Relaxed point defects in Tl2HgSiS4 (I-42m)

Each is one defect in a periodic cell, named by the atoms that it adds and removes. Nearby atoms may have rearranged, and its site needn't be the most stable one. Unless it was free, the lattice is the bulk crystal's, which may come from another functional.

One Si vacancy (Hg6S24Si5Tl12, charge -4), relaxed in r2SCAN+rVV10:
47
Lattice="-7.7064 7.7064 0 7.7064 7.7064 0 3.8532 3.8532 -9.7892" pbc="T T T"
Hg 3.718 18.875 -9.766
Si 0.123 7.685 -9.675
Hg 3.397 10.782 -9.718
Tl -0.401 11.707 -9.739
Tl 3.785 15.119 -9.746
Tl 7.698 11.526 -9.64
S 6.386 8.804 -8.644
S 1.148 14.163 -8.531
S 1.321 6.517 -8.415
S -1.216 8.846 -8.446
S -2.633 12.743 -8.121
S 10.115 10.143 -7.9
S 5.002 12.743 -7.866
S 2.499 10.386 -7.503
Hg 7.851 8.75 -6.723
Tl 3.76 7.574 -6.479
Tl 0.009 12.291 -6.453
Tl 7.841 12.333 -6.461
Tl 3.841 15.457 -6.509
Si 3.907 11.658 -6.44
Hg 3.797 3.808 -6.152
Hg -0.352 8.797 -6.149
S 5.182 10.425 -5.227
S 2.772 12.816 -5.068
S 2.456 5.419 -4.867
S -2.401 9.964 -4.914
S 6.432 6.559 -4.615
S 1.303 16.479 -4.607
S -1.126 6.504 -4.384
S 1.329 8.91 -4.314
Si -0.028 15.346 -3.296
Tl 0.52 3.898 -3.248
Hg 3.978 11.201 -3.179
Tl -0.638 11.496 -3.208
Tl 3.944 7.116 -3.068
Si 0.08 7.66 -3.09
Tl -3.6 7.798 -3.139
S 6.547 8.893 -2.017
S 1.184 14.144 -2.023
S 1.236 6.472 -1.718
S -1.121 8.796 -1.725
S -4.945 10.332 -1.488
S -2.619 5.045 -1.227
S 2.727 10.347 -1.176
S -2.564 12.764 -1.221
Tl 0.109 3.261 -0.059
Si -3.829 11.477 -0.134

One Tl vacancy (Hg6S24Si6Tl11, charge -1), relaxed in r2SCAN+rVV10:
47
Lattice="-7.7064 7.7064 0 7.7064 7.7064 0 3.8532 3.8532 -9.7892" pbc="T T T"
Tl -0.099 11.587 -9.785
Tl 7.658 11.566 -9.788
Tl 3.888 15.381 -9.768
S 1.315 6.542 -8.507
S -1.143 8.916 -8.484
S 6.458 8.937 -8.538
S 1.186 14.232 -8.489
S -2.567 12.699 -7.899
S 5.097 12.777 -7.854
S 2.616 10.417 -7.783
S 10.361 10.369 -7.806
Tl 3.837 7.694 -7.038
Hg -0.077 7.524 -6.553
Hg 7.558 7.804 -6.551
Si -3.777 11.554 -6.546
Tl 0.042 11.574 -6.486
Si 3.907 11.612 -6.53
Tl 3.737 15.419 -6.526
Tl 7.74 11.578 -6.335
S 2.759 5.112 -5.264
S -2.623 10.34 -5.212
S 5.075 10.355 -5.242
S 2.692 12.786 -5.204
S 1.202 8.957 -4.636
S -1.155 14.178 -4.599
S 1.216 16.626 -4.584
S -1.137 6.47 -4.505
Tl 3.885 7.674 -3.516
Hg 3.61 3.69 -3.298
Tl -3.792 7.599 -3.253
Si 0.066 7.773 -3.276
Hg 3.835 11.444 -3.264
Si 0.041 15.386 -3.282
Tl -0.129 11.566 -3.222
Tl -0.018 3.884 -2.764
S 1.331 6.613 -1.973
S 6.465 8.866 -2.025
S -1.174 8.901 -1.947
S 1.215 14.211 -1.944
S 5.042 5.048 -1.353
S 2.577 2.661 -1.254
S -2.57 5.077 -1.331
S 2.699 10.378 -1.261
Si -3.755 3.894 -0.001
Si 3.853 3.879 -0.019
Hg -0.106 7.374 -0.04
Hg 7.525 7.812 -0.005

Tl in place of one Hg atom (Hg5S24Si6Tl13, charge +1), relaxed in r2SCAN+rVV10:
48
Lattice="-7.7064 7.7064 0 7.7064 7.7064 0 3.8532 3.8532 -9.7892" pbc="T T T"
Tl 3.916 7.807 -9.784
Tl 0.053 11.579 -9.788
Tl 7.529 11.596 -9.777
Tl 3.925 15.277 -9.777
Si 0.077 15.443 -9.776
S 1.255 6.521 -8.497
S -1.16 8.94 -8.53
S 6.549 8.934 -8.481
S 1.244 14.226 -8.45
S -2.633 12.747 -7.905
S 5.091 12.768 -7.864
S 2.666 10.358 -7.806
S 2.652 18.048 -7.821
Hg -0.143 7.65 -6.565
Hg 7.562 7.632 -6.524
Tl 3.724 7.755 -6.517
Tl 0.088 11.5 -6.515
Tl 7.711 11.547 -6.519
Si -3.805 11.564 -6.517
Si 3.912 11.577 -6.529
Tl 3.783 15.38 -6.524
S 2.673 12.781 -5.25
S 2.685 5.07 -5.245
S -2.618 10.368 -5.217
S 5.09 10.362 -5.219
S -1.184 6.508 -4.554
S 1.241 8.923 -4.612
S 1.235 16.626 -4.574
S -1.191 14.215 -4.509
Hg 3.691 3.778 -3.261
Tl -0.082 3.909 -3.256
Tl -3.771 7.691 -3.261
Si 0.063 7.728 -3.288
Hg 3.709 11.485 -3.293
Tl -0.134 11.56 -3.251
Si 0.054 15.442 -3.267
Tl 3.876 7.644 -3.243
S 1.236 6.516 -1.96
S -1.17 8.926 -1.989
S 6.53 8.935 -1.934
S 1.231 14.23 -1.905
S -2.609 5.07 -1.366
S 2.674 10.361 -1.287
S -2.601 12.779 -1.323
S -5.029 10.361 -1.245
Si -3.778 3.879 -0.025
Hg -0.143 7.643 -0.023
Tl 7.624 7.662 0
